Relaxed structures from a DFT study of gaseous Ta(OH)2; name: dihydroxotantalum

They can include metastable forms and fragments. An ion may have rearranged or come apart. Learned potentials proposed many of the starting structures.

The neutral form of Ta(OH)2 (2 H, 2 O and 1 Ta atoms, doublet), relaxed in ωB97X-D3(BJ):
5
pbc="F F F"
Ta 0.001 0.004 -0.006
O 1.851 -0.079 0.285
H 2.789 -0.125 0.438
O -1.85 0.081 -0.289
H -2.791 0.118 -0.427

The cation of Ta(OH)2 (2 H, 2 O and 1 Ta atoms, charge +1, triplet), relaxed in ωB97X-D3(BJ):
5
pbc="F F F"
Ta 0.049 0.791 -0.076
O 1.678 0.03 0.252
H 2.37 -0.617 0.423
O -1.665 0.187 -0.27
H -2.432 -0.391 -0.328

The anion of Ta(OH)2 (2 H, 2 O and 1 Ta atoms, charge -1, triplet), relaxed in ωB97X-D3(BJ):
5
pbc="F F F"
Ta -0.124 0.175 0.347
O 1.778 0.365 0.721
H 2.624 0.169 0.33
O -1.922 -0.163 -0.321
H -2.355 -0.547 -1.077
